Relaxed structures from a DFT study of a Si dangling bond (backed by two Si and one O) near the interface of HfO2/SiO2 on Si(001) (model 2)

They can include metastable forms and reference structures, such as a clean host or a free molecule. Learned potentials proposed many of the starting structures, and made any amorphous part.

A reaction's end (H5Hf33O130Si122, net moment 1 μB), relaxed in r2SCAN:
290
Lattice="10.8885 0 0 0 10.8885 0 -0.2638 -0.329 39.0348" pbc="T T T"
O 7.948 7.984 0.183
O 2.74 8.064 0.24
O 2.661 2.573 0.339
Si 9.02 9.174 0.544
Si 7.35 1.626 0.623
Si 1.65 6.889 0.577
Si 1.569 1.421 0.724
Si 8.968 3.437 0.706
Si 6.836 6.879 0.665
Si 3.842 9.187 0.724
Si 3.742 3.71 0.782
Si 10.774 8.019 1.719
Si 5.459 2.522 1.84
Si 10.766 2.53 1.945
Si 8.024 5.236 1.896
Si 2.668 10.724 2.024
Si 8.089 10.757 2.028
Si 2.615 5.31 2.053
Si 5.364 8.031 2.067
Si 9.459 6.636 3.187
Si 1.215 9.335 3.248
Si 4.087 1.203 3.299
Si 1.202 3.941 3.329
Si 6.689 3.915 3.31
Si 9.513 1.147 3.377
Si 4.018 6.628 3.39
Si 6.695 9.433 3.386
Si 2.658 2.573 4.622
Si 8.109 8.001 4.617
Si 8.092 2.552 4.651
Si 5.36 5.25 4.717
Si 10.757 5.312 4.668
Si 2.599 8.007 4.651
Si 10.837 10.674 4.713
Si 5.343 10.753 4.752
Si 1.32 1.19 6.008
Si 9.422 3.926 6.029
Si 1.26 6.647 6.026
Si 6.743 6.643 6.009
Si 9.443 9.337 6.047
Si 3.956 9.36 6.042
Si 6.737 1.222 6.055
Si 3.982 3.91 6.058
Si 5.375 2.571 7.414
Si 10.822 2.552 7.352
Si 2.621 5.293 7.394
Si 8.074 5.287 7.395
Si 5.35 7.989 7.367
Si 10.806 7.988 7.408
Si 2.63 10.727 7.413
Si 8.08 10.722 7.394
Si 4.013 1.192 8.745
Si 9.454 1.206 8.734
Si 1.268 3.917 8.74
Si 6.712 9.342 8.737
Si 6.727 3.945 8.784
Si 3.989 6.648 8.765
Si 9.437 6.632 8.758
Si 1.265 9.36 8.772
Si 2.659 2.569 10.078
Si 8.134 2.594 10.12
Si 5.35 5.296 10.139
Si 10.78 5.26 10.106
Si 2.636 8.015 10.147
Si 8.075 7.991 10.113
Si 5.359 10.705 10.088
Si 10.757 10.699 10.108
Si 1.264 1.195 11.368
Si 6.756 1.181 11.388
Si 4.009 3.906 11.484
Si 1.226 6.626 11.457
Si 6.729 6.648 11.502
Si 9.397 9.347 11.514
Si 4.019 9.384 11.508
Si 9.47 3.949 11.561
Si 2.59 -0.103 12.766
Si 0.022 2.531 12.813
Si 5.437 2.504 12.765
Si 2.599 5.279 12.794
Si 8.03 10.752 12.842
Si 8.047 5.301 12.931
Si 10.739 7.948 12.863
Si 5.42 8.046 12.875
Si 9.486 1.201 14.118
Si 3.965 1.264 14.105
Si 4.004 6.633 14.099
Si 1.271 9.362 14.093
Si 6.72 3.82 14.245
Si 1.366 3.862 14.244
Si 6.662 9.496 14.33
Si 9.344 6.699 14.369
Si 4.956 4.907 15.328
Si 3.384 3.129 15.443
Si 10.534 4.939 15.397
Si 2.813 8.175 15.377
Si 10.657 10.55 15.417
Si 8.37 2.67 15.551
Si 4.872 10.554 15.558
Si 8.276 8.472 15.703
O 9.409 3.875 15.917
O 3.874 9.301 15.922
O 9.536 9.482 16.004
O 0.434 5.343 16.745
H 5.261 5.261 16.745
O 2.086 7.467 16.65
O 5.048 0.413 17.008
O 8.04 1.899 16.95
O 3.795 2.728 17.012
O 7.568 8.334 17.192
Si 1.184 6.487 17.543
H 0.645 1.985 17.776
Si 4.644 1.698 17.928
H 0.661 2.691 18.015
O 0.019 7.373 18.223
Si 7.602 1.469 18.454
O 7.559 10.72 18.52
O 6.081 2.08 18.62
O 2.13 5.648 18.564
Si 7.579 9.108 18.626
O 3.883 7.463 19.109
O 3.588 1.507 19.172
O 8.899 8.626 19.44
O 4.189 9.986 19.439
O 6.334 8.529 19.522
O 8.645 2.042 19.56
Si 10.347 7.914 19.625
Si 3.07 6.207 19.738
Si 4.763 8.559 19.909
Si 3.638 0.349 20.269
O 4.181 5.187 20.275
O 0.58 8.789 20.322
O 10.471 3.819 20.586
O 9.964 6.606 20.577
Si 9.649 2.411 20.817
O 6.789 5.808 20.793
O 2.022 6.586 20.946
O 2.225 -0.108 20.973
O 10.729 1.162 21.009
Si 5.421 5.129 21.312
O 4.575 0.71 21.522
O 4.269 8.385 21.464
O 5.569 3.577 21.698
Hf 8.268 6.718 21.722
O 6.984 10.485 21.727
Hf 0.256 5.26 21.842
Hf 1.954 8.531 21.759
Si 1.012 0.562 21.941
O 8.778 2.465 22.195
O 9.123 8.656 22.238
Si 5.702 0.242 22.536
O 6.84 7.981 22.666
Si 7.726 9.382 22.673
O 0.673 10.039 22.718
O 9.207 5.459 22.837
O 5.086 5.779 22.822
O 1.663 1.606 22.94
O 0.575 7.384 23.004
O 0.009 3.734 23.083
O 2.052 5.045 23.15
O 6.107 1.511 23.473
Hf 5.415 3.531 23.637
Hf 4.933 7.734 23.646
O 2.93 8.221 23.563
O 5.413 10.008 23.708
Hf 9.128 3.346 23.936
Hf 1.636 3.215 24.142
Hf 10.369 8.892 24.066
O 8.179 10.096 24.055
O 3.693 2.789 24.324
O 7.21 4.004 24.288
Hf 1.963 6.585 24.497
O 8.952 7.752 25.01
Hf 6.709 0.38 25.236
O -0.11 2.43 25.225
O 3.827 6.546 25.191
O 8.28 1.871 25.279
O 6.158 7.509 25.307
O 0.653 5.243 25.368
O 0.099 10.28 25.442
O 0.662 7.85 25.648
O 5.222 4.343 25.875
O 9.107 4.494 25.934
Hf 9.973 6.354 26.141
O 5.846 1.93 26.161
O 2.067 3.363 26.16
Hf 9.82 0.847 26.296
Hf 3.924 2.683 26.435
Hf 7.184 3.591 26.407
Hf 7.486 8.551 26.495
O 5.734 10.014 26.456
O 8.233 10.475 26.545
Hf 5.171 6.26 26.764
Hf 0.24 3.723 27.038
O 3.315 0.887 27.197
Hf 1.232 9.462 27.178
O 3.106 8.722 27.291
O 6.858 5.227 27.537
O 8.952 7.539 27.513
O 9.735 2.342 27.691
O 0.058 0.063 27.902
O -0.148 5.57 27.883
O 6.233 7.752 27.876
Hf 4.523 10.067 28.147
O 3.821 6.106 28.243
O 7.252 2.788 28.311
O 3.862 3.379 28.342
O 1.123 2.698 28.529
O 0.756 8.064 28.514
O 6.468 10.066 29.104
Hf 2.836 1.719 29.155
Hf 2.732 7.612 29.246
O 2.362 10.224 29.183
Hf 9.929 7.126 29.313
O 4.644 0.826 29.376
Hf 10.484 1.381 29.454
Hf 7.172 4.482 29.531
O 8.611 0.719 29.618
Hf 6.616 1.257 29.565
O 4.42 8.568 29.674
O 8.883 5.433 29.75
Hf 6.371 8.075 29.933
Hf 4.108 4.66 30.005
O 5.904 5.983 29.999
O 8.514 8.377 30.111
O 5.671 3.158 30.269
O 1.429 1.238 30.52
O 2.694 5.954 30.507
O 2.907 3.166 30.824
O 10.491 10.415 30.793
O 10.466 2.844 31.045
O -0.162 6.444 31.017
O 1.865 8.205 31.053
Hf 1.624 10.175 31.181
Hf 8.513 10.28 31.237
O 7.851 3.803 31.38
O 7.031 1.092 31.502
Hf 9.698 4.716 31.579
O 6.747 9.205 31.683
Hf 1.363 2.702 32.03
O 3.376 10.408 32.046
O 4.934 4.69 32.145
Hf 1.562 6.521 32.245
Hf 6.158 2.845 32.325
O 0.81 4.577 32.483
O 5.418 7.379 32.549
O 1.11 0.709 32.914
O 4.735 1.579 32.926
Si 4.757 5.981 33.14
Si 6.178 8.708 33.127
O 8.854 10.325 33.211
Si 4.19 0.116 33.295
O 9.009 5.394 33.284
O 3.198 6.254 33.35
O 0.594 7.611 33.581
O 5.265 9.874 33.769
O 6.605 3.33 34.178
O 7.405 8.409 34.152
Si 1.657 0.902 34.426
O 1.584 2.602 34.375
O 5.627 5.764 34.475
O 3.143 0.325 34.56
Si 8.549 9.521 34.583
Si 9.253 5.154 34.851
O 10.194 3.815 34.995
Si 0.051 7.649 35.086
Si 6.418 4.549 35.197
O 9.916 8.902 35.217
Si 0.805 3.564 35.519
O 10.06 6.364 35.521
O 0.741 0.389 35.64
O 1.643 4.899 35.743
O 7.89 4.999 35.695
O 7.897 10.386 35.809
O 1.348 7.549 36.095
O 5.5 4.254 36.493
Si 1.941 6.168 36.729
O 0.735 2.662 36.859
O 3.559 6.18 36.914
Si 0.223 1.126 36.998
O 9.511 1.084 37.091
Si 8.342 -0.027 37.285
Si 4.69 5.182 37.534
O 7.111 0.669 38.105
O 1.158 5.877 38.136
O 8.987 9.642 38.163
O 0.846 0.449 38.319
H 9.082 3.498 38.356
O 5.759 6.056 38.377
O 3.93 4.112 38.454
H 4.21 9.453 38.552

A reaction's end (H5Hf33O130Si122, net moment 1 μB), relaxed in r2SCAN:
290
Lattice="10.8885 0 0 0 10.8885 0 -0.2638 -0.329 39.0348" pbc="T T T"
O 7.895 8.018 0.184
O 2.676 8.104 0.229
O 2.601 2.603 0.345
Si 8.97 9.204 0.548
Si 7.3 1.656 0.607
Si 1.599 6.917 0.568
Si 1.516 1.445 0.726
Si 8.907 3.473 0.697
Si 6.788 6.908 0.667
Si 3.778 9.224 0.719
Si 3.689 3.736 0.781
Si 10.719 8.044 1.717
Si 5.402 2.546 1.837
Si 10.701 2.56 1.931
Si 7.966 5.266 1.901
Si 2.559 5.342 2.046
Si 2.607 10.754 2.034
Si 8.027 10.79 2.02
Si 5.3 8.062 2.055
Si 9.395 6.671 3.188
Si 4.021 1.24 3.302
Si 6.621 3.949 3.309
Si 1.131 3.977 3.311
Si 1.146 9.368 3.25
Si 9.443 1.187 3.37
Si 3.951 6.667 3.383
Si 6.624 9.47 3.374
Si 2.576 2.615 4.611
Si 8.02 2.586 4.649
Si 2.529 8.041 4.649
Si 8.034 8.039 4.607
Si 5.285 5.289 4.713
Si 10.689 5.342 4.662
Si 10.76 10.713 4.709
Si 5.274 10.785 4.748
Si 1.236 1.238 6.003
Si 3.89 3.957 6.047
Si 9.346 3.965 6.025
Si 1.184 6.68 6.019
Si 6.663 6.689 6.004
Si 3.881 9.4 6.039
Si 9.359 9.379 6.039
Si 6.66 1.258 6.053
Si 5.274 2.607 7.389
Si 10.734 2.593 7.36
Si 2.538 5.338 7.401
Si 7.989 5.326 7.382
Si 5.272 8.035 7.372
Si 10.721 8.023 7.388
Si 2.549 10.775 7.399
Si 7.997 10.758 7.398
Si 3.925 1.237 8.742
Si 9.357 1.247 8.744
Si 1.181 3.962 8.746
Si 6.614 3.987 8.745
Si 9.345 6.68 8.743
Si 1.177 9.403 8.738
Si 3.905 6.703 8.772
Si 6.622 9.393 8.754
Si 2.573 2.61 10.082
Si 7.978 2.626 10.094
Si 5.266 5.333 10.127
Si 10.679 5.313 10.096
Si 7.988 8.03 10.115
Si 2.549 8.097 10.134
Si 10.679 10.723 10.09
Si 5.263 10.763 10.108
Si 1.185 1.21 11.355
Si 6.623 1.245 11.444
Si 1.131 6.708 11.417
Si 3.934 3.946 11.483
Si 9.296 4.003 11.489
Si 6.635 6.684 11.499
Si 9.314 9.392 11.507
Si 3.914 9.466 11.536
Si 10.698 2.533 12.666
Si 2.513 5.351 12.723
Si 7.935 -0.102 12.84
Si 2.509 -0.009 12.849
Si 5.31 2.571 12.864
Si 7.94 5.336 12.943
Si 10.67 8.007 12.859
Si 5.313 8.08 12.856
Si 1.133 3.92 13.925
Si 9.373 1.248 14.112
Si 3.879 6.684 14.08
Si 1.175 9.425 14.123
Si 3.829 1.393 14.28
Si 6.618 3.898 14.328
Si 9.29 6.721 14.343
Si 6.583 9.496 14.306
Si 10.494 4.939 15.338
Si 4.863 5.052 15.398
Si 2.737 8.24 15.386
Si 10.551 10.609 15.433
Si 8.308 2.717 15.597
Si 4.854 10.58 15.586
Si 8.227 8.468 15.673
Si 3.523 3.169 15.899
O 9.387 3.9 15.949
O 3.813 9.357 15.916
O 9.44 9.52 15.985
H 0.283 0.362 16.625
H 2.203 3.263 16.564
O 0.554 5.338 16.581
H 5.27 5.581 16.732
O 2.093 7.526 16.698
O 8.039 1.902 16.992
O 5.215 0.284 17.074
O 4.612 2.811 17.119
O 7.587 8.229 17.178
Si 1.229 6.438 17.499
Si 4.958 1.566 18.054
O 0.016 7.23 18.21
Si 7.827 1.325 18.502
O 2.185 5.588 18.506
O 7.872 10.581 18.477
Si 7.66 8.989 18.614
O 6.311 1.752 18.922
O 3.707 1.446 19.123
O 3.957 7.37 19.069
O 4.166 9.899 19.39
O 8.908 1.94 19.526
O 8.897 8.389 19.488
O 6.362 8.532 19.495
Si 10.405 7.786 19.626
Si 3.129 6.122 19.693
Si 4.793 8.498 19.867
Si 3.693 0.285 20.232
O 4.24 5.106 20.244
O 0.63 8.702 20.288
O 10.627 3.749 20.595
O 10.067 6.497 20.605
Si 9.8 2.353 20.837
O 6.848 5.752 20.775
O 2.09 6.501 20.911
O 2.296 -0.158 20.97
O -0.043 1.099 21.078
Si 5.477 5.069 21.288
O 4.306 8.322 21.424
O 4.658 0.628 21.468
O 5.631 3.519 21.683
Hf 8.339 6.653 21.7
Hf 2.023 8.447 21.727
O 7.073 10.43 21.735
Hf 0.349 5.197 21.862
Si 1.124 0.487 21.99
O 8.858 2.427 22.167
O 9.189 8.599 22.261
Si 5.764 0.176 22.512
O 6.896 7.91 22.636
Si 7.778 9.308 22.684
O 0.774 9.946 22.724
O 9.262 5.387 22.829
O 5.137 5.72 22.798
O 1.77 1.511 23.011
O 0.646 7.302 22.989
O 0.081 3.662 23.095
O 2.127 4.979 23.161
O 6.143 1.45 23.457
O 2.99 8.144 23.533
Hf 5.475 3.487 23.62
Hf 4.993 7.682 23.626
O 5.449 9.937 23.67
Hf 9.182 3.296 23.922
Hf 10.448 8.814 24.058
O 8.177 9.994 24.098
Hf 1.697 3.152 24.163
O 3.759 2.768 24.339
O 7.263 3.954 24.277
Hf 2.032 6.525 24.497
O 9.017 7.679 24.987
Hf 6.746 0.346 25.231
O -0.057 2.375 25.234
O 3.89 6.507 25.194
O 8.334 1.821 25.26
O 6.213 7.475 25.286
O 0.713 5.188 25.371
O 0.125 10.216 25.441
O 0.722 7.79 25.631
O 5.289 4.332 25.88
O 9.159 4.446 25.92
O 5.899 1.913 26.143
Hf 10.032 6.3 26.137
O 2.12 3.313 26.175
Hf 9.865 0.801 26.299
Hf 3.997 2.697 26.436
Hf 7.242 3.564 26.404
Hf 7.567 8.52 26.444
O 5.763 9.997 26.444
O 8.271 10.449 26.56
Hf 5.232 6.252 26.772
Hf 0.279 3.674 27.037
O 3.156 8.735 27.245
Hf 1.261 9.398 27.184
O 3.4 0.917 27.261
O 6.919 5.202 27.539
O 9.018 7.515 27.49
O 9.773 2.296 27.694
O 6.325 7.739 27.845
O 0.116 0.028 27.903
O -0.128 5.507 27.884
Hf 4.551 10.079 28.135
O 7.273 2.759 28.311
O 3.925 3.441 28.342
O 3.884 6.151 28.262
O 1.161 2.683 28.541
O 0.793 7.975 28.489
O 6.517 10.082 29.08
Hf 2.932 1.824 29.183
O 2.364 10.024 29.2
Hf 9.971 7.081 29.306
Hf 2.772 7.669 29.279
O 4.652 0.79 29.45
Hf 10.549 1.347 29.458
Hf 7.21 4.454 29.529
Hf 6.642 1.238 29.585
O 8.652 0.736 29.659
O 4.503 8.574 29.657
O 8.919 5.397 29.757
Hf 6.45 8.084 29.884
Hf 4.169 4.732 30.018
O 5.976 5.994 30
O 8.586 8.381 30.087
O 5.69 3.161 30.274
O 1.535 1.213 30.503
O 2.748 5.992 30.534
O 2.939 3.226 30.82
O 10.538 10.429 30.805
O 10.528 2.811 31.048
O -0.126 6.401 31.016
O 1.865 8.187 31.094
Hf 1.666 10.155 31.193
Hf 8.559 10.273 31.247
O 7.886 3.759 31.376
O 7.032 1.07 31.525
Hf 9.731 4.679 31.584
O 6.805 9.159 31.672
Hf 1.417 2.691 32.032
O 4.977 4.722 32.145
O 3.41 10.357 32.073
Hf 6.169 2.841 32.325
Hf 1.578 6.499 32.268
O 0.833 4.55 32.502
O 5.379 7.414 32.608
O 1.156 0.711 32.917
O 4.694 1.608 32.886
Si 6.202 8.721 33.125
Si 4.767 5.99 33.169
O 8.88 10.325 33.219
Si 4.215 0.129 33.293
O 9.017 5.367 33.278
O 3.2 6.21 33.388
O 0.583 7.592 33.583
O 5.348 9.941 33.754
O 6.586 3.309 34.189
O 7.422 8.406 34.155
Si 1.69 0.901 34.435
O 1.614 2.6 34.386
O 5.647 5.758 34.493
O 3.178 0.325 34.571
Si 8.557 9.523 34.59
Si 9.256 5.134 34.847
O 10.206 3.802 34.987
Si 0.041 7.641 35.087
Si 6.418 4.53 35.21
O 9.919 8.902 35.231
Si 0.816 3.559 35.517
O 10.047 6.356 35.519
O 0.761 0.388 35.641
O 1.639 4.901 35.747
O 7.898 4.961 35.698
O 7.892 10.393 35.804
O 1.339 7.551 36.093
O 5.492 4.25 36.506
Si 1.928 6.172 36.73
O 0.737 2.661 36.859
O 3.546 6.189 36.914
Si 0.217 1.127 36.99
O 9.504 1.096 37.069
Si 8.324 -0.003 37.277
Si 4.67 5.184 37.533
O 7.09 0.705 38.086
O 1.132 5.888 38.132
O 8.955 9.67 38.171
O 0.817 0.453 38.323
H 9.016 3.535 38.346
O 3.894 4.122 38.45
O 5.732 6.064 38.377
H 4.141 9.501 38.551

A reaction's end (H5Hf33O130Si122, net moment 1 μB), relaxed in r2SCAN:
290
Lattice="10.8885 0 0 0 10.8885 0 -0.2638 -0.329 39.0348" pbc="T T T"
O 7.949 7.983 0.18
O 2.74 8.063 0.238
O 2.661 2.571 0.337
Si 9.02 9.174 0.542
Si 7.35 1.625 0.622
Si 1.65 6.888 0.575
Si 1.569 1.42 0.722
Si 8.968 3.436 0.704
Si 6.837 6.878 0.663
Si 3.843 9.186 0.721
Si 3.742 3.709 0.781
Si 10.775 8.018 1.716
Si 5.459 2.521 1.838
Si 10.766 2.53 1.943
Si 8.024 5.235 1.894
Si 2.668 10.723 2.022
Si 8.088 10.756 2.025
Si 2.615 5.309 2.051
Si 5.364 8.03 2.065
Si 9.459 6.635 3.185
Si 1.215 9.334 3.245
Si 4.088 1.202 3.297
Si 1.202 3.94 3.327
Si 6.69 3.914 3.307
Si 9.513 1.146 3.374
Si 4.018 6.627 3.387
Si 6.695 9.432 3.384
Si 2.658 2.572 4.619
Si 8.092 2.551 4.648
Si 2.599 8.006 4.648
Si 8.109 8 4.614
Si 5.36 5.249 4.713
Si 10.758 5.311 4.666
Si 10.837 10.673 4.709
Si 5.343 10.752 4.749
Si 1.32 1.188 6.004
Si 9.423 3.925 6.026
Si 1.26 6.646 6.023
Si 6.743 6.642 6.005
Si 9.443 9.336 6.044
Si 3.956 9.359 6.039
Si 6.737 1.221 6.052
Si 3.982 3.909 6.055
Si 10.823 2.551 7.348
Si 5.375 2.57 7.41
Si 2.621 5.292 7.391
Si 8.074 5.286 7.391
Si 5.35 7.987 7.364
Si 10.806 7.988 7.405
Si 2.629 10.726 7.409
Si 8.081 10.721 7.391
Si 4.012 1.192 8.739
Si 9.454 1.205 8.731
Si 1.269 3.915 8.735
Si 6.712 9.341 8.732
Si 6.727 3.944 8.78
Si 3.99 6.647 8.762
Si 9.437 6.632 8.754
Si 1.265 9.358 8.769
Si 2.66 2.568 10.074
Si 8.134 2.593 10.116
Si 5.351 5.296 10.136
Si 10.78 5.258 10.1
Si 2.637 8.014 10.144
Si 8.075 7.99 10.109
Si 5.358 10.703 10.082
Si 10.757 10.698 10.104
Si 1.265 1.195 11.364
Si 6.753 1.18 11.38
Si 4.01 3.905 11.481
Si 1.227 6.622 11.451
Si 6.73 6.648 11.5
Si 9.398 9.345 11.509
Si 4.021 9.383 11.503
Si 9.47 3.951 11.556
Si 2.593 -0.104 12.76
Si 0.022 2.533 12.806
Si 5.439 2.504 12.762
Si 2.6 5.278 12.791
Si 8.025 10.75 12.832
Si 8.049 5.302 12.929
Si 10.74 7.944 12.855
Si 5.421 8.045 12.873
Si 9.479 1.204 14.102
Si 3.967 1.262 14.101
Si 4.003 6.633 14.097
Si 1.274 9.358 14.081
Si 6.722 3.821 14.244
Si 1.368 3.861 14.24
Si 6.663 9.495 14.328
Si 9.346 6.699 14.367
Si 4.956 4.907 15.326
Si 3.386 3.127 15.439
Si 10.538 4.939 15.394
Si 2.811 8.176 15.375
Si 10.655 10.553 15.383
Si 8.372 2.669 15.549
Si 4.873 10.553 15.556
Si 8.284 8.477 15.7
O 9.419 3.868 15.916
O 3.873 9.303 15.918
O 9.542 9.49 15.996
O 2.085 7.472 16.65
O 0.439 5.345 16.74
H 5.261 5.26 16.743
O 8.047 1.897 16.949
O 5.051 0.411 17.007
O 3.794 2.723 17.009
O 7.577 8.337 17.19
Si 1.187 6.488 17.542
Si 4.647 1.697 17.926
H 0.501 0.216 18.018
O 0.022 7.371 18.227
Si 7.608 1.468 18.453
O 7.563 10.72 18.521
O 6.085 2.08 18.616
O 2.135 5.65 18.562
Si 7.584 9.109 18.625
H 0.421 0.066 18.745
O 3.886 7.464 19.11
O 3.592 1.508 19.173
O 8.902 8.626 19.442
O 4.188 9.986 19.441
O 6.335 8.531 19.519
O 8.651 2.038 19.561
Si 10.348 7.911 19.628
Si 3.073 6.207 19.738
Si 4.766 8.56 19.91
Si 3.638 0.351 20.27
O 4.185 5.189 20.275
O 0.579 8.787 20.331
O 10.47 3.818 20.589
O 9.964 6.604 20.58
Si 9.647 2.413 20.824
O 6.794 5.808 20.796
O 2.025 6.585 20.947
O 2.225 -0.103 20.976
O 10.727 1.165 21.031
Si 5.424 5.129 21.313
O 4.576 0.71 21.523
O 4.273 8.385 21.465
O 5.571 3.577 21.699
Hf 8.271 6.716 21.728
O 6.987 10.485 21.728
Hf 0.259 5.257 21.844
Hf 1.957 8.529 21.762
Si 1.017 0.563 21.953
O 8.771 2.471 22.198
O 9.126 8.655 22.241
Si 5.704 0.242 22.537
O 6.843 7.982 22.668
Si 7.728 9.382 22.675
O 0.679 10.037 22.725
O 9.213 5.458 22.844
O 5.089 5.779 22.823
O 1.672 1.604 22.953
O 0.578 7.384 23.006
O 0.013 3.728 23.082
O 2.053 5.045 23.152
O 6.108 1.511 23.475
Hf 5.418 3.531 23.638
Hf 4.936 7.734 23.647
O 2.934 8.22 23.566
O 5.416 10.009 23.709
Hf 9.131 3.348 23.939
Hf 1.639 3.217 24.146
Hf 10.372 8.891 24.069
O 8.181 10.097 24.057
O 3.696 2.793 24.327
O 7.211 4.006 24.291
Hf 1.965 6.584 24.499
O 8.953 7.752 25.012
Hf 6.711 0.38 25.237
O -0.109 2.431 25.228
O 3.829 6.544 25.193
O 8.282 1.871 25.28
O 6.16 7.508 25.309
O 0.654 5.241 25.369
O 0.1 10.279 25.445
O 0.664 7.849 25.65
O 5.225 4.343 25.879
O 9.109 4.494 25.938
Hf 9.975 6.354 26.143
O 5.849 1.929 26.164
O 2.07 3.363 26.164
Hf 9.822 0.847 26.298
Hf 3.927 2.683 26.437
Hf 7.185 3.591 26.409
Hf 7.487 8.551 26.497
O 5.736 10.013 26.457
O 8.234 10.475 26.547
Hf 5.173 6.259 26.766
Hf 0.242 3.723 27.041
O 3.317 0.886 27.199
Hf 1.234 9.463 27.181
O 3.108 8.721 27.293
O 6.861 5.227 27.54
O 8.953 7.538 27.515
O 9.736 2.341 27.694
O 0.06 0.063 27.904
O -0.146 5.57 27.885
O 6.234 7.752 27.878
Hf 4.525 10.066 28.148
O 3.822 6.105 28.245
O 7.253 2.788 28.314
O 3.864 3.378 28.344
O 1.124 2.699 28.532
O 0.757 8.065 28.516
O 6.469 10.065 29.105
Hf 2.837 1.718 29.156
Hf 2.733 7.611 29.247
O 2.363 10.223 29.184
Hf 9.93 7.126 29.315
O 4.645 0.825 29.378
Hf 10.486 1.381 29.456
Hf 7.173 4.481 29.533
O 8.612 0.718 29.62
Hf 6.617 1.256 29.566
O 4.421 8.567 29.675
O 8.885 5.431 29.752
Hf 6.372 8.074 29.934
Hf 4.109 4.659 30.006
O 5.905 5.983 30.001
O 8.515 8.375 30.113
O 5.672 3.157 30.271
O 1.43 1.237 30.521
O 2.695 5.953 30.509
O 2.908 3.165 30.826
O 10.492 10.414 30.794
O 10.467 2.842 31.048
O -0.16 6.444 31.019
O 1.867 8.205 31.054
Hf 1.626 10.174 31.182
Hf 8.514 10.278 31.237
O 7.852 3.803 31.383
O 7.032 1.091 31.504
Hf 9.699 4.716 31.58
O 6.748 9.205 31.684
Hf 1.365 2.701 32.031
O 3.377 10.406 32.048
O 4.935 4.689 32.147
Hf 1.564 6.521 32.246
Hf 6.159 2.843 32.327
O 0.811 4.576 32.484
O 5.419 7.378 32.549
O 1.112 0.708 32.915
O 4.736 1.577 32.928
Si 4.758 5.98 33.141
Si 6.179 8.707 33.128
O 8.855 10.324 33.211
Si 4.191 0.115 33.297
O 9.009 5.394 33.286
O 3.2 6.254 33.352
O 0.594 7.611 33.582
O 5.265 9.872 33.772
O 6.607 3.329 34.178
O 7.406 8.407 34.152
Si 1.658 0.9 34.427
O 1.585 2.6 34.376
O 5.629 5.763 34.475
O 3.143 0.324 34.562
Si 8.55 9.52 34.583
Si 9.254 5.153 34.852
O 10.195 3.814 34.995
Si 0.052 7.649 35.087
Si 6.42 4.548 35.197
O 9.917 8.901 35.218
Si 0.806 3.563 35.519
O 10.061 6.363 35.523
O 0.741 0.388 35.64
O 1.644 4.899 35.742
O 7.891 4.998 35.697
O 7.898 10.386 35.807
O 1.35 7.549 36.094
O 5.5 4.253 36.492
Si 1.943 6.167 36.728
O 0.736 2.661 36.859
O 3.56 6.18 36.912
Si 0.222 1.125 36.998
O 9.511 1.085 37.09
Si 8.342 -0.027 37.283
Si 4.69 5.181 37.533
O 7.11 0.669 38.103
O 1.158 5.875 38.135
O 8.987 9.641 38.161
O 0.845 0.447 38.319
H 9.081 3.497 38.354
O 5.76 6.055 38.375
O 3.93 4.112 38.453
H 4.21 9.452 38.549
